Relaxed structures from a DFT study of gaseous Ta(tBu)F4; name: (tert-butyl)tetrafluorotantalum

They can include metastable forms and fragments. An ion may have rearranged or come apart. Learned potentials proposed many of the starting structures.

The neutral form of Ta(tBu)F4 (4 C, 4 F, 9 H and 1 Ta atoms, singlet), relaxed in ωB97X-D3(BJ):
18
pbc="F F F"
Ta -1.619 -0.289 0.825
C 0.347 1.542 -0.406
C 0.246 0.026 -0.155
C 1.333 -0.44 0.831
C 0.35 -0.749 -1.476
H 0.28 2.124 0.526
H 1.323 1.768 -0.872
H -0.435 1.9 -1.095
H 1.253 -1.517 1.056
H 2.327 -0.274 0.38
H 1.299 0.114 1.781
H 0.255 -1.835 -1.324
H -0.425 -0.443 -2.195
H 1.336 -0.556 -1.935
F -1.541 -1.782 1.947
F -2.873 1.012 0.342
F -1.123 0.794 2.29
F -2.332 -1.396 -0.524

The cation of Ta(tBu)F4 (4 C, 4 F, 9 H and 1 Ta atoms, charge +1, doublet), relaxed in ωB97X-D3(BJ):
18
pbc="F F F"
Ta 0.183 1.711 0.995
C -1.008 -0.028 -1.343
C -0.047 -0.451 -0.262
C -0.594 -1.337 0.827
C 1.384 -0.68 -0.674
H -1.173 -0.917 -1.985
H -0.607 0.754 -2.004
H -1.997 0.261 -0.959
H -0.766 -2.332 0.368
H -1.57 -1.007 1.211
H 0.113 -1.498 1.654
H 1.767 0.084 -1.365
H 1.403 -1.64 -1.23
H 2.069 -0.81 0.177
F -1.624 1.55 1.202
F 1.283 0.726 2.068
F 0.354 3.281 1.916
F 0.83 2.333 -0.595

The anion of Ta(tBu)F4 (4 C, 4 F, 9 H and 1 Ta atoms, charge -1, doublet), relaxed in ωB97X-D3(BJ):
18
pbc="F F F"
Ta -1.674 -0.435 0.839
C 0.437 1.596 -0.305
C 0.238 0.09 -0.12
C 1.355 -0.477 0.766
C 0.259 -0.608 -1.487
H 0.416 2.119 0.664
H 1.413 1.814 -0.792
H -0.36 2.025 -0.933
H 1.251 -1.567 0.911
H 2.353 -0.295 0.313
H 1.35 -0.009 1.765
H 0.131 -1.701 -1.391
H -0.549 -0.237 -2.139
H 1.224 -0.429 -2.009
F -1.481 -1.704 2.305
F -2.508 0.753 -0.475
F -1.218 0.906 2.189
F -2.636 -1.842 -0.101

The neutral form of Ta(tBu)F3 (4 C, 3 F, 9 H and 1 Ta atoms, doublet), relaxed in ωB97X-D3(BJ):
17
pbc="F F F"
Ta 1.536 0.563 1.053
C -1.474 0.536 0.456
C -0.169 -0.077 -0.062
C -0.279 -1.602 -0.146
C 0.23 0.529 -1.424
H -1.425 1.635 0.51
H -1.722 0.158 1.462
H -2.314 0.269 -0.212
H 0.64 -2.065 -0.538
H -0.487 -2.045 0.842
H -1.112 -1.889 -0.816
H -0.536 0.302 -2.187
H 0.316 1.629 -1.385
H 1.182 0.116 -1.805
F 1.02 2.374 1.111
F 2.717 -0.673 0.263
F 1.876 0.24 2.88

The cation of Ta(tBu)F3 (4 C, 3 F, 9 H and 1 Ta atoms, charge +1, singlet), relaxed in ωB97X-D3(BJ):
17
pbc="F F F"
Ta 1.164 1.247 0.529
C -1.657 0.108 0.444
C -0.237 -0.104 -0.081
C 0.552 -1.23 0.638
C -0.13 -0.17 -1.615
H -2.134 0.97 -0.046
H -1.681 0.263 1.535
H -2.267 -0.784 0.225
H 1.635 -1.006 0.844
H 0.109 -1.489 1.61
H 0.621 -2.126 0.004
H -0.669 -1.063 -1.973
H -0.594 0.711 -2.086
H 0.908 -0.262 -1.978
F 0.509 2.846 -0.055
F 2.731 0.873 -0.352
F 1.144 1.215 2.357

The anion of Ta(tBu)F3 (4 C, 3 F, 9 H and 1 Ta atoms, charge -1, singlet), relaxed in ωB97X-D3(BJ):
17
pbc="F F F"
Ta 1.567 0.551 1.202
C -1.507 0.519 0.355
C -0.161 -0.07 -0.072
C -0.311 -1.584 -0.238
C 0.265 0.552 -1.416
H -1.463 1.615 0.453
H -1.824 0.116 1.333
H -2.305 0.273 -0.382
H 0.626 -2.054 -0.577
H -0.59 -2.062 0.717
H -1.106 -1.829 -0.979
H -0.495 0.347 -2.201
H 0.377 1.65 -1.353
H 1.226 0.146 -1.78
F 0.675 2.222 1.504
F 2.526 -0.976 0.544
F 2.5 0.583 2.892
